Relaxed structures: P63/mmc Ta2AlC(0001) on P6/mmm FeSn(0001)

3 cells of Ta2AlC(0001) on 1 of FeSn(0001), with [01-10] along [11-20]; the film is strained by −0.4% and −0.4% in the plane and +0.8% along its normal. The learned potential PET-MAD placed the film on the substrate, for up to three pairs of terminations. DFT then relaxed up to 6 Å on each side of the interface, with the rest of the substrate held and the rest of the film rigid, and the same atoms of each slab alone.

The interface (6 Al, 6 C, 9 Fe, 9 Sn and 12 Ta atoms), relaxed in r2SCAN+rVV10:
42
Lattice="5.2901 0 0 -2.645 4.5813 0 0 0 38.4" pbc="T T F"
Sn 2.645 1.527 6.535
Sn 0 3.054 6.535
Sn 0 0 8.775
Fe 2.645 0 8.775
Fe -1.323 2.291 8.775
Fe 1.323 2.291 8.775
Sn 2.645 1.527 11.015
Sn 0 3.054 11.015
Sn 0 0 13.255
Fe 2.645 0 13.255
Fe -1.323 2.291 13.255
Fe 1.323 2.291 13.255
Sn 2.644 1.53 15.499
Sn 0.001 3.055 15.499
Sn 5.285 0.002 17.66
Fe 2.579 0.003 17.772
Fe -1.293 2.242 17.775
Fe 1.351 2.344 17.77
Ta 3.551 0.007 20.128
Ta 0.855 1.504 20.13
Ta 3.5 3.09 20.129
C 5.282 0.009 21.431
C 2.635 1.534 21.363
C -0.009 3.061 21.363
Ta 1.762 0.007 22.651
Ta 4.395 1.541 22.651
Ta 1.75 3.055 22.652
Al 3.519 0.01 24.888
Al 0.874 1.537 24.888
Al 3.519 3.064 24.888
Ta 1.754 0.008 27.124
Ta 4.399 1.535 27.124
Ta 1.754 3.062 27.124
C 5.282 0.007 28.399
C 2.637 1.534 28.399
C -0.008 3.062 28.399
Ta 3.517 0.008 29.656
Ta 0.872 1.535 29.656
Ta 3.517 3.062 29.656
Al 1.762 0.004 31.886
Al -0.884 1.531 31.886
Al 1.762 3.058 31.886

The strained slab of P63/mmc Ta2AlC(0001) alone (6 Al, 6 C and 12 Ta atoms), relaxed in r2SCAN+rVV10:
24
Lattice="5.2901 0 0 -2.645 4.5813 0 0 0 25.6" pbc="T T F"
Ta 0.859 1.518 6.957
Ta 3.504 3.046 6.957
Ta 0.859 4.573 6.957
C 5.274 0.001 8.166
C 2.629 1.528 8.166
C -0.016 3.056 8.166
Ta 1.75 0.006 9.44
Ta 4.395 1.533 9.44
Ta 1.75 3.06 9.44
Al 3.512 0.005 11.686
Al 0.867 1.532 11.686
Al 3.512 3.059 11.686
Ta 1.747 0.003 13.922
Ta 4.393 1.53 13.922
Ta 1.747 3.057 13.922
C 5.275 0.002 15.196
C 2.63 1.53 15.196
C -0.015 3.057 15.196
Ta 3.51 0.003 16.453
Ta 0.865 1.53 16.453
Ta 3.51 3.057 16.453
Al 4.4 1.526 18.683
Al 1.755 3.053 18.683
Al -0.89 4.58 18.683
